Relaxed structures: Fd-3m PrPt2(111) on P63/mmc Mo2GaC(0001)

1 cell of PrPt2(111) on 3 of Mo2GaC(0001), with [1-10] along [1-100]; the film is strained by −4.0% and −4.0% in the plane and +4.0% along its normal. The learned potential PET-MAD placed the film on the substrate, for up to three pairs of terminations. DFT then relaxed up to 6 Å on each side of the interface, with the rest of the substrate held and the rest of the film rigid, and the same atoms of each slab alone.

The interface (6 C, 6 Ga, 12 Mo, 6 Pr and 12 Pt atoms), relaxed in r2SCAN+rVV10:
42
Lattice="0 5.276 0 -4.5692 -2.638 0 0 0 40.32" pbc="T T F"
Ga -4.566 -0.876 6.947
Ga -1.52 -0.876 6.947
Ga -3.043 1.762 6.947
Mo -3.044 -1.752 9.034
Mo -4.567 0.886 9.034
Mo -1.521 0.886 9.034
C -3.046 0.005 10.197
C 0 0.005 10.197
C -1.523 2.643 10.197
Mo -4.567 -0.875 11.379
Mo -1.521 -0.875 11.379
Mo -3.044 1.764 11.379
Ga -3.046 -1.759 13.476
Ga -1.523 0.879 13.476
Ga 0 3.517 13.476
Mo -1.529 -0.874 15.555
Mo -3.047 1.767 15.567
Mo -0.002 1.762 15.573
C -3.091 0.044 16.752
C -1.53 2.586 16.753
C -4.517 2.655 16.751
Mo -2.958 -1.706 17.867
Mo -1.521 0.779 17.869
Mo -0.08 3.568 17.868
Pt -1.526 -0.879 20.157
Pr -3.045 1.76 20.571
Pt -3.056 -0.84 22.447
Pt -0.735 0.43 22.445
Pt -0.796 3.063 22.448
Pr -3.051 1.762 24.038
Pt -0.005 1.766 24.76
Pr -1.523 -0.87 25.333
Pt -3.806 -2.185 27.054
Pt -3.807 0.452 27.054
Pt -1.523 1.771 27.057
Pr -1.526 -0.864 28.771
Pt -3.05 1.773 29.378
Pr -0.002 1.774 30.007
Pt -2.276 0.446 31.762
Pt -4.566 1.771 31.779
Pt -2.273 3.092 31.772
Pr 0 1.776 33.355

The slab of P63/mmc Mo2GaC(0001) alone (6 C, 6 Ga and 12 Mo atoms), relaxed in r2SCAN+rVV10:
24
Lattice="0 5.276 0 -4.5692 -2.638 0 0 0 24" pbc="T T F"
Ga -4.566 -0.876 6.527
Ga -1.52 -0.876 6.527
Ga -3.043 1.762 6.527
Mo -3.044 -1.752 8.614
Mo -4.567 0.886 8.614
Mo -1.521 0.886 8.614
C -3.046 0.005 9.776
C 0 0.005 9.776
C -1.523 2.643 9.776
Mo -4.567 -0.875 10.959
Mo -1.521 -0.875 10.959
Mo -3.044 1.764 10.959
Ga -3.046 -1.759 13.056
Ga -1.523 0.879 13.056
Ga 0 3.517 13.056
Mo -1.531 -0.874 15.127
Mo -3.054 1.764 15.127
Mo -0.008 1.764 15.127
C -3.047 0.002 16.328
C -0.001 0.002 16.329
C -1.524 2.64 16.328
Mo -4.564 0.877 17.433
Mo -1.517 0.877 17.433
Mo -3.04 3.515 17.433

The strained slab of Fd-3m PrPt2(111) alone (6 Pr and 12 Pt atoms), relaxed in r2SCAN+rVV10:
18
Lattice="0 5.276 0 -4.5692 -2.638 0 0 0 26.88" pbc="T T F"
Pt -1.523 -0.874 6.889
Pr -3.037 1.782 7.217
Pt -3.041 -0.876 9.158
Pt -0.765 0.445 9.157
Pt -0.761 3.09 9.159
Pr -3.049 1.759 10.752
Pt -4.567 -0.87 11.439
Pr -1.518 -0.867 12.055
Pt -3.803 -2.188 13.745
Pt -3.804 0.449 13.745
Pt -1.52 1.768 13.748
Pr -1.523 -0.867 15.462
Pt -3.047 1.77 16.069
Pr -4.568 -0.867 16.698
Pt -2.272 0.443 18.453
Pt -4.563 1.768 18.47
Pt -2.27 3.089 18.463
Pr -4.566 -0.865 20.046

The interface (6 C, 6 Ga, 12 Mo, 6 Pr and 12 Pt atoms), relaxed in r2SCAN+rVV10:
42
Lattice="0 5.276 0 -4.5692 -2.638 0 0 0 38.4" pbc="T T F"
Ga -4.566 -0.876 6.616
Ga -1.52 -0.876 6.616
Ga -3.043 1.762 6.616
Mo -3.044 -1.752 8.703
Mo -4.567 0.886 8.703
Mo -1.521 0.886 8.703
C -3.046 0.005 9.866
C 0 0.005 9.866
C -1.523 2.643 9.866
Mo -4.567 -0.875 11.048
Mo -1.521 -0.875 11.048
Mo -3.044 1.764 11.048
Ga -3.046 -1.759 13.145
Ga -1.523 0.879 13.145
Ga 0 3.517 13.145
Mo -1.526 -0.876 15.232
Mo -3.052 1.761 15.238
Mo -0.004 1.764 15.204
C -3.018 0.037 16.418
C -4.556 2.598 16.417
C -1.575 2.649 16.412
Mo -1.441 0.898 17.546
Mo -0.036 3.439 17.547
Mo -3.1 -1.69 17.551
Pt -4.557 -0.893 20.01
Pr -3.03 1.742 19.963
Pr -1.504 4.387 20.68
Pt -3.773 0.392 22.549
Pt -1.503 1.782 22.549
Pt -3.84 3.054 22.547
Pr -1.514 4.382 24.178
Pt -3.037 1.747 24.851
Pr -4.556 -0.888 25.443
Pt -2.268 0.432 27.144
Pt -4.554 1.75 27.147
Pt -2.27 3.069 27.144
Pr -4.557 -0.886 28.896
Pt -1.512 4.388 29.428
Pr -3.037 1.751 30.455
Pt -3.046 -0.889 31.735
Pt -0.741 0.444 31.736
Pt -0.741 3.056 31.735

The strained slab of Fd-3m PrPt2(111) alone (6 Pr and 12 Pt atoms), relaxed in r2SCAN+rVV10:
18
Lattice="0 5.276 0 -4.5692 -2.638 0 0 0 25.6" pbc="T T F"
Pr -3.047 1.72 6.771
Pt -0.003 1.717 7.418
Pr -1.514 4.373 8.121
Pt -3.794 0.424 9.736
Pt -1.514 1.74 9.766
Pt -3.794 3.056 9.764
Pr -1.515 4.372 11.485
Pt -3.037 1.738 12.09
Pr -4.557 -0.896 12.694
Pt -2.269 0.424 14.395
Pt -4.555 1.741 14.398
Pt -2.27 3.061 14.395
Pr -4.558 -0.895 16.147
Pt -1.513 4.379 16.679
Pr -3.038 1.742 17.706
Pt -3.047 -0.897 18.985
Pt -0.741 0.436 18.986
Pt -0.742 3.048 18.986

The interface (6 C, 6 Ga, 12 Mo, 6 Pr and 12 Pt atoms), relaxed in r2SCAN+rVV10:
42
Lattice="0 5.276 0 -4.5692 -2.638 0 0 0 40.32" pbc="T T F"
Mo -4.566 -0.876 7.068
Mo -1.52 -0.876 7.068
Mo -3.043 1.762 7.068
C -4.569 -2.634 8.161
C -3.045 0.004 8.161
C -1.522 2.642 8.161
Mo -3.044 -1.757 9.398
Mo -4.567 0.881 9.398
Mo -1.521 0.881 9.398
Ga -1.523 -0.879 11.48
Ga -3.046 1.759 11.48
Ga 0 1.759 11.48
Mo -3.04 -1.753 13.57
Mo -1.512 0.872 13.573
Mo -0.004 3.509 13.57
C -3.061 -0.023 14.75
C -0.01 0.025 14.749
C -1.492 2.633 14.748
Mo -3.044 1.759 15.827
Mo -1.522 4.393 15.919
Mo -4.563 -0.88 15.977
Ga -1.756 0.795 18.03
Ga -4.519 1.122 18.028
Ga -2.854 3.35 18.027
Pt -3.046 1.757 20.035
Pr -4.568 -0.88 20.473
Pt -2.307 0.412 22.299
Pt -2.252 3.062 22.296
Pt -0.007 4.42 22.3
Pr -4.567 -0.894 23.94
Pt -1.526 4.382 24.611
Pr -3.044 1.749 25.183
Pt -3.043 -0.886 26.906
Pt -0.758 0.434 26.903
Pt -0.756 3.072 26.903
Pr -3.045 1.755 28.62
Pt -0.001 1.755 29.227
Pr -1.521 4.393 29.856
Pt -3.793 0.436 31.621
Pt -1.516 1.753 31.628
Pt -3.795 3.065 31.611
Pr -1.52 4.396 33.203

The slab of P63/mmc Mo2GaC(0001) alone (6 C, 6 Ga and 12 Mo atoms), relaxed in r2SCAN+rVV10:
24
Lattice="0 5.276 0 -4.5692 -2.638 0 0 0 24" pbc="T T F"
Mo -4.566 -0.876 6.535
Mo -1.52 -0.876 6.535
Mo -3.043 1.762 6.535
C -4.569 -2.634 7.627
C -3.045 0.004 7.627
C -1.522 2.642 7.627
Mo -3.044 -1.757 8.864
Mo -4.567 0.881 8.864
Mo -1.521 0.881 8.864
Ga -1.523 -0.879 10.947
Ga -3.046 1.759 10.947
Ga 0 1.759 10.947
Mo -3.045 -1.759 13.033
Mo -4.568 0.879 13.033
Mo -1.522 0.879 13.033
C -3.045 0 14.205
C -4.568 2.638 14.205
C -1.521 2.638 14.205
Mo -4.565 -0.881 15.367
Mo -3.042 1.757 15.367
Mo -1.519 4.395 15.367
Ga -4.562 0.876 17.503
Ga -1.516 0.876 17.503
Ga -3.039 3.514 17.503
